Relaxed structures from a DFT study of these cases:
- O in place of one Ir atom in the top plane of the Ir(100) surface
- O in place of one Ir atom 1.8 Å below the Ir(100) surface
- O in place of one Ir atom 3.8 Å below the Ir(100) surface

They can include metastable forms, forms that only their symmetry keeps from distorting, and reference structures, such as a clean host or a free molecule. Many lattices were held, and may come from another functional. Learned potentials proposed many of the starting structures, and made any amorphous part.

A slab (47 Ir and 1 O atoms), relaxed in rev-vdW-DF2 with the first 16 atoms held:
48
Lattice="7.7231 0 0 0 7.7231 0 0 0 23.2" pbc="T T F"
Ir 1.931 0 5.5
Ir 5.792 0 5.5
Ir 0 1.931 5.5
Ir 3.862 1.931 5.5
Ir 1.931 3.862 5.5
Ir 5.792 3.862 5.5
Ir 0 5.792 5.5
Ir 3.862 5.792 5.5
Ir 0 0 7.431
Ir 3.862 0 7.431
Ir 1.931 1.931 7.431
Ir 5.792 1.931 7.431
Ir 0 3.862 7.431
Ir 3.862 3.862 7.431
Ir 1.931 5.792 7.431
Ir 5.792 5.792 7.431
Ir 5.792 7.721 9.347
Ir 3.874 1.934 9.36
Ir 7.71 1.934 9.36
Ir 1.931 3.862 9.358
Ir 5.792 3.866 9.354
Ir 3.865 5.79 9.35
Ir 7.72 5.79 9.35
Ir 1.931 7.717 9.357
Ir 0.001 0 11.284
Ir 3.861 0 11.285
Ir 1.931 1.928 11.287
Ir 5.792 1.924 11.29
Ir 0.003 3.86 11.3
Ir 3.859 3.86 11.3
Ir 1.931 5.784 11.278
Ir 5.792 5.802 11.302
Ir 1.93 0.027 13.162
Ir 5.792 3.849 13.2
Ir 0.007 5.799 13.19
Ir 3.854 5.799 13.19
Ir 5.792 0.016 13.269
Ir 0.036 1.935 13.254
Ir 3.826 1.935 13.254
Ir 1.931 3.836 13.258
Ir 5.792 1.948 15.043
Ir 3.909 3.904 15.031
Ir 7.675 3.904 15.03
Ir 5.792 5.815 15.042
Ir 0.073 0.009 15.068
Ir 3.788 0.009 15.069
Ir 1.931 5.747 15.085
O 1.932 7.516 16.099

A slab (47 Ir and 1 O atoms), relaxed in rev-vdW-DF2 with the first 16 atoms held:
48
Lattice="7.7231 0 0 0 7.7231 0 0 0 23.2" pbc="T T F"
Ir 1.931 0 5.5
Ir 5.792 0 5.5
Ir 0 1.931 5.5
Ir 3.862 1.931 5.5
Ir 1.931 3.862 5.5
Ir 5.792 3.862 5.5
Ir 0 5.792 5.5
Ir 3.862 5.792 5.5
Ir 0 0 7.431
Ir 3.862 0 7.431
Ir 1.931 1.931 7.431
Ir 5.792 1.931 7.431
Ir 0 3.862 7.431
Ir 3.862 3.862 7.431
Ir 1.931 5.792 7.431
Ir 5.792 5.792 7.431
Ir 5.795 7.718 9.349
Ir 3.87 1.93 9.356
Ir 7.722 1.931 9.358
Ir 1.927 3.867 9.362
Ir 5.793 3.864 9.351
Ir 0 5.793 9.352
Ir 3.862 5.797 9.35
Ir 1.928 7.718 9.36
Ir 3.862 0.019 11.281
Ir 7.722 0.003 11.291
Ir 1.936 1.936 11.305
Ir 5.794 1.932 11.289
Ir 3.861 3.862 11.303
Ir 7.722 3.856 11.297
Ir 1.934 5.794 11.279
Ir 5.786 5.788 11.289
Ir 1.924 0.041 13.246
Ir 5.787 0.029 13.197
Ir 3.826 1.918 13.241
Ir 5.797 3.846 13.201
Ir 0.013 5.789 13.186
Ir 3.848 5.785 13.192
Ir 0.023 1.929 13.268
Ir 1.944 3.813 13.259
Ir 7.698 3.916 15.031
Ir 1.922 5.792 15.018
Ir 5.79 5.792 15.023
Ir 3.879 7.64 15.025
Ir 7.686 7.674 15.022
Ir 5.842 1.859 15.129
Ir 3.833 3.949 15.128
O 4.597 2.727 16.381

A slab (47 Ir and 1 O atoms), relaxed in rev-vdW-DF2 with the first 16 atoms held:
48
Lattice="7.7231 0 0 0 7.7231 0 0 0 23.2" pbc="T T F"
Ir 1.931 0 5.5
Ir 5.792 0 5.5
Ir 0 1.931 5.5
Ir 3.862 1.931 5.5
Ir 1.931 3.862 5.5
Ir 5.792 3.862 5.5
Ir 0 5.792 5.5
Ir 3.862 5.792 5.5
Ir 0 0 7.431
Ir 3.862 0 7.431
Ir 1.931 1.931 7.431
Ir 5.792 1.931 7.431
Ir 0 3.862 7.431
Ir 3.862 3.862 7.431
Ir 1.931 5.792 7.431
Ir 5.792 5.792 7.431
Ir 7.712 1.935 9.349
Ir 3.857 5.804 9.349
Ir 1.936 0.003 9.356
Ir 5.79 0.002 9.359
Ir 3.864 1.928 9.353
Ir 1.922 3.87 9.363
Ir 5.79 3.856 9.357
Ir 0.001 5.791 9.357
Ir 1.827 1.88 11.25
Ir 3.913 3.965 11.25
Ir 3.868 0.011 11.299
Ir 5.781 1.924 11.3
Ir 7.706 3.864 11.297
Ir 1.929 5.809 11.297
Ir 5.81 5.804 11.295
Ir 7.711 7.705 11.295
O 2.631 3.162 12.557
Ir 7.719 1.91 13.225
Ir 0.044 5.749 13.211
Ir 3.882 5.796 13.225
Ir 5.818 3.851 13.268
Ir 1.941 7.698 13.268
Ir 5.811 7.704 13.264
Ir 3.919 1.873 13.424
Ir 0.133 3.83 14.992
Ir 1.962 5.658 14.991
Ir 5.871 1.904 15.109
Ir 1.893 1.961 15.075
Ir 3.831 3.899 15.075
Ir 5.827 5.763 15.077
Ir 3.888 7.644 15.109
Ir 0.028 7.688 15.077

A slab (47 Ir and 1 O atoms), relaxed in rev-vdW-DF2 with the first 16 atoms held:
48
Lattice="7.7231 0 0 0 7.7231 0 0 0 23.2" pbc="T T F"
Ir 1.931 0 5.5
Ir 5.792 0 5.5
Ir 0 1.931 5.5
Ir 3.862 1.931 5.5
Ir 1.931 3.862 5.5
Ir 5.792 3.862 5.5
Ir 0 5.792 5.5
Ir 3.862 5.792 5.5
Ir 0 0 7.431
Ir 3.862 0 7.431
Ir 1.931 1.931 7.431
Ir 5.792 1.931 7.431
Ir 0 3.862 7.431
Ir 3.862 3.862 7.431
Ir 1.931 5.792 7.431
Ir 5.792 5.792 7.431
Ir 0 1.931 9.346
Ir 3.861 1.931 9.346
Ir 0 5.792 9.346
Ir 3.861 5.792 9.346
Ir 1.931 0 9.357
Ir 5.792 0 9.352
Ir 1.931 3.861 9.368
Ir 5.792 3.861 9.357
Ir 0.002 0 11.275
Ir 3.859 0 11.275
Ir 5.792 1.933 11.275
Ir 1.93 1.953 11.294
Ir 0.022 3.861 11.294
Ir 3.839 3.861 11.294
Ir 1.93 5.77 11.294
Ir 5.792 5.79 11.275
Ir 5.791 0 13.218
Ir 0.008 1.939 13.181
Ir 3.852 1.939 13.181
Ir 0.008 5.783 13.181
Ir 3.852 5.784 13.181
Ir 1.93 0 13.25
Ir 5.792 3.861 13.25
Ir 3.877 0 15.039
Ir 7.706 0 15.038
Ir 5.791 1.914 15.038
Ir 1.93 1.995 14.973
Ir 0.063 3.861 14.973
Ir 3.797 3.861 14.973
Ir 1.93 5.728 14.973
Ir 5.791 5.809 15.039
O 1.932 3.861 16.087

A slab (47 Ir and 1 O atoms), relaxed in rev-vdW-DF2 with the first 16 atoms held:
48
Lattice="7.7231 0 0 0 7.7231 0 0 0 23.2" pbc="T T F"
Ir 1.931 0 5.5
Ir 5.792 0 5.5
Ir 0 1.931 5.5
Ir 3.862 1.931 5.5
Ir 1.931 3.862 5.5
Ir 5.792 3.862 5.5
Ir 0 5.792 5.5
Ir 3.862 5.792 5.5
Ir 0 0 7.431
Ir 3.862 0 7.431
Ir 1.931 1.931 7.431
Ir 5.792 1.931 7.431
Ir 0 3.862 7.431
Ir 3.862 3.862 7.431
Ir 1.931 5.792 7.431
Ir 5.792 5.792 7.431
Ir 3.942 1.901 9.337
Ir 1.901 3.942 9.337
Ir 7.718 1.928 9.35
Ir 5.806 3.866 9.357
Ir 3.866 5.805 9.357
Ir 7.71 5.792 9.354
Ir 1.928 7.718 9.35
Ir 5.792 7.71 9.355
O 3.227 3.227 10.69
Ir 5.813 1.916 11.298
Ir 7.7 3.866 11.299
Ir 5.746 5.747 11.284
Ir 1.916 5.813 11.298
Ir 3.865 7.7 11.298
Ir 7.705 7.705 11.292
Ir 1.88 1.88 11.38
Ir 7.698 1.921 13.245
Ir 5.738 3.841 13.198
Ir 3.841 5.738 13.198
Ir 7.703 5.78 13.242
Ir 1.92 7.698 13.245
Ir 5.779 7.703 13.242
Ir 3.862 1.917 13.256
Ir 1.917 3.861 13.257
Ir 7.686 3.844 15.041
Ir 3.843 7.686 15.041
Ir 1.915 1.914 15.075
Ir 5.778 1.916 15.076
Ir 3.854 3.854 15.053
Ir 1.915 5.778 15.076
Ir 5.773 5.773 15.06
Ir 7.712 7.712 15.073

A slab (47 Ir and 1 O atoms), relaxed in rev-vdW-DF2 with the first 16 atoms held:
48
Lattice="7.7231 0 0 0 7.7231 0 0 0 23.2" pbc="T T F"
Ir 1.931 0 5.5
Ir 5.792 0 5.5
Ir 0 1.931 5.5
Ir 3.862 1.931 5.5
Ir 1.931 3.862 5.5
Ir 5.792 3.862 5.5
Ir 0 5.792 5.5
Ir 3.862 5.792 5.5
Ir 0 0 7.431
Ir 3.862 0 7.431
Ir 1.931 1.931 7.431
Ir 5.792 1.931 7.431
Ir 0 3.862 7.431
Ir 3.862 3.862 7.431
Ir 1.931 5.792 7.431
Ir 5.792 5.792 7.431
Ir 0.003 1.938 9.341
Ir 3.846 1.933 9.335
Ir 5.791 3.877 9.335
Ir 0.003 5.79 9.346
Ir 1.933 7.721 9.346
Ir 5.785 7.72 9.341
Ir 1.954 3.86 9.373
Ir 3.864 5.769 9.373
Ir 5.815 1.908 11.202
Ir 1.894 1.928 11.267
Ir 0.01 3.881 11.272
Ir 1.962 5.761 11.279
Ir 5.795 5.83 11.267
Ir 0.002 7.722 11.286
Ir 3.843 7.713 11.272
O 4.468 3.256 11.898
Ir 5.781 0.012 13.242
Ir 3.775 1.904 13.249
Ir 7.712 1.942 13.242
Ir 1.912 3.878 13.227
Ir 5.821 3.949 13.248
Ir 0.005 5.813 13.224
Ir 3.845 5.812 13.227
Ir 1.911 7.719 13.224
Ir 3.838 3.886 15.047
Ir 3.836 0.008 15.064
Ir 7.706 0.018 15.065
Ir 1.911 1.929 15.061
Ir 5.769 1.956 15.059
Ir 7.716 3.888 15.064
Ir 1.92 5.803 15.068
Ir 5.794 5.813 15.061
